Relaxed point defects in SmCeN2 (R-3m)

Each is one defect in a periodic cell, named by the atoms that it adds and removes. Nearby atoms may have rearranged, and its site needn't be the most stable one. Unless it was free, the lattice is the bulk crystal's, which may come from another functional.

O in place of one N atom (Ce14N27OSm14, net moment 0.2 μB), relaxed in r2SCAN:
56
Lattice="7.1533 6.1949 0 1.7883 -9.2924 0 -1.7883 7.2274 -11.6912" pbc="T T T"
N 1.786 -1.034 -10.198
N 0.002 2.044 -10.193
N 3.594 2.078 -10.192
N 1.768 5.171 -10.192
N 5.368 5.161 -10.198
N 3.577 8.26 -10.204
N 5.365 11.36 -10.198
Ce 0.001 0.021 -8.786
Ce 3.577 -0.004 -8.769
Ce 1.788 3.097 -8.766
Ce 5.346 3.087 -8.786
Ce 0.018 6.183 -8.786
Ce 3.58 6.197 -8.769
Ce 5.362 9.294 -8.769
N 3.563 -2.063 -7.334
N 1.781 1.021 -7.334
N 5.374 1.043 -7.334
N -0.006 4.142 -7.334
N 3.59 4.129 -7.334
O 7.153 4.13 -7.264
N 5.37 7.214 -7.334
Sm 1.808 -1.022 -5.829
Sm 5.365 -1.033 -5.848
Sm 7.153 2.043 -5.829
Sm 0.001 2.064 -5.846
Sm 3.577 2.067 -5.846
Sm 1.787 5.162 -5.846
Sm 5.346 5.174 -5.829
N 1.783 -3.093 -4.373
N 0 -0.007 -4.373
N 3.56 -0.013 -4.377
N 7.152 0.022 -4.377
N 1.788 3.097 -4.359
N 5.371 3.101 -4.374
N 3.597 6.186 -4.377
Ce 1.79 -5.163 -2.921
Ce 3.578 -2.067 -2.921
Ce 7.154 -2.062 -2.922
Ce 1.788 1.034 -2.921
Ce 5.363 1.032 -2.923
Ce 3.576 4.129 -2.921
Ce 7.153 4.13 -2.922
N 1.791 -7.226 -1.488
N 3.577 -4.131 -1.483
N 1.789 -1.037 -1.488
N 5.364 -1.033 -1.488
N 3.575 2.065 -1.487
N 7.152 2.065 -1.487
N 5.363 5.166 -1.488
Sm 3.58 -6.194 -0.002
Sm 1.788 -3.101 -0.003
Sm 5.364 -3.095 -0.003
Sm 0 0 -0.003
Sm 3.577 0.001 -0.004
Sm 7.151 0 -0.004
Sm 5.366 3.096 -0.004
